Relaxed point defects in Cu3Si2 (R-3m)

Each is one defect in a periodic cell, named by the atoms that it adds and removes. Nearby atoms may have rearranged, and its site needn't be the most stable one. Unless it was free, the lattice is the bulk crystal's, which may come from another functional.

One interstitial H atom (Cu12HSi8), relaxed in r2SCAN with the lattice free:
21
Lattice="-2.7143 -1.5671 9.7681 0 3.1343 9.7681 0 -0.0001 -29.3043" pbc="T T T"
Cu -1.412 -0.743 -15.757
Cu -2.708 -1.564 -13.683
Cu -1.35 0.79 -13.683
Si -2.708 0.005 -11.793
Si -1.328 2.342 -11.781
Cu -1.352 -0.778 -9.856
Si -2.708 -1.541 -7.892
Si -1.369 0.778 -7.892
Cu -2.708 0.005 -5.978
Cu -1.353 -0.778 -3.915
Si -2.708 -1.535 -2.013
Si -1.375 0.775 -2.013
Cu -2.708 0.005 -0.05
Cu -1.29 0.824 3.779
H -2.708 0.005 4.298
Cu -2.708 0.005 5.92
Cu -2.708 -1.563 9.68
Cu -1.35 0.789 9.68
Si -2.708 0.005 11.616
Si -1.333 2.345 11.645
Cu -2.708 1.501 13.547
